Relaxed point defects in Nb3C (Pmmn)

Each is one defect in a periodic cell, named by the atoms that it adds and removes. Nearby atoms may have rearranged, and its site needn't be the most stable one. Unless it was free, the lattice is the bulk crystal's, which may come from another functional.

One interstitial S atom (C16Nb48S), relaxed in r2SCAN with the lattice free:
65
Lattice="0 8.7748 5.9757 0 -8.9311 6.2014 9.2408 0.0782 -6.0885" pbc="T T T"
Nb 8.091 0.766 -4.241
Nb 8.077 -2.17 -3.206
C 8.073 2.255 -2.694
Nb 5.785 -0.686 -1.825
Nb 3.477 0.685 -1.221
Nb 8.076 0.733 -1.198
Nb 8.087 3.757 -1.192
Nb 8.109 -5.096 -1.079
C 5.784 -2.223 -0.335
Nb 8.115 6.665 -0.283
Nb 8.081 -2.188 -0.17
Nb 3.477 -2.229 -0.127
Nb 5.801 2.17 0.172
C 8.098 2.214 0.345
C 3.477 2.085 0.36
C 8.098 -6.639 0.457
Nb 5.839 5.138 1.066
Nb 5.798 -3.75 1.209
Nb 1.143 -0.734 1.199
Nb 5.812 -0.734 1.199
Nb 8.104 0.688 1.848
Nb 3.477 0.566 1.872
Nb 8.101 3.703 1.851
Nb 8.095 -5.15 1.964
Nb 3.477 -5.138 1.995
Nb 3.477 3.397 1.991
C 5.789 6.627 2.599
C 1.149 -2.237 2.7
C 5.805 -2.237 2.7
Nb 3.477 -2.234 2.796
Nb 3.477 6.604 2.833
Nb 8.118 -2.248 2.883
Nb 1.119 2.146 3.225
Nb 5.836 2.146 3.225
Nb 5.784 -6.671 3.338
C 8.123 2.177 3.395
C 3.477 -6.676 3.527
C 3.477 2.026 3.478
Nb 1.166 5.056 4.14
Nb 5.789 5.056 4.14
Nb 1.168 -3.746 4.235
Nb 5.786 -3.746 4.235
Nb 1.124 -0.734 4.226
Nb 5.83 -0.734 4.226
Nb 8.119 0.655 4.89
Nb 3.477 3.638 4.909
Nb 3.477 0.657 4.957
Nb 3.477 -5.216 5.095
C 1.171 6.552 5.641
C 1.116 -2.232 5.737
C 5.838 -2.232 5.737
Nb 3.477 -1.907 5.66
Nb 1.152 2.138 6.27
Nb 5.803 2.138 6.27
Nb 1.154 -6.761 6.374
C 3.477 2.157 6.474
S 3.477 -3.636 7.019
Nb 1.157 5.024 7.185
Nb 1.116 -3.793 7.268
Nb 1.147 -0.761 7.3
Nb 5.808 -0.761 7.3
Nb 3.477 0.622 7.953
C 1.166 -2.304 8.801
Nb 1.171 2.103 9.313
Nb 1.169 -0.842 10.352
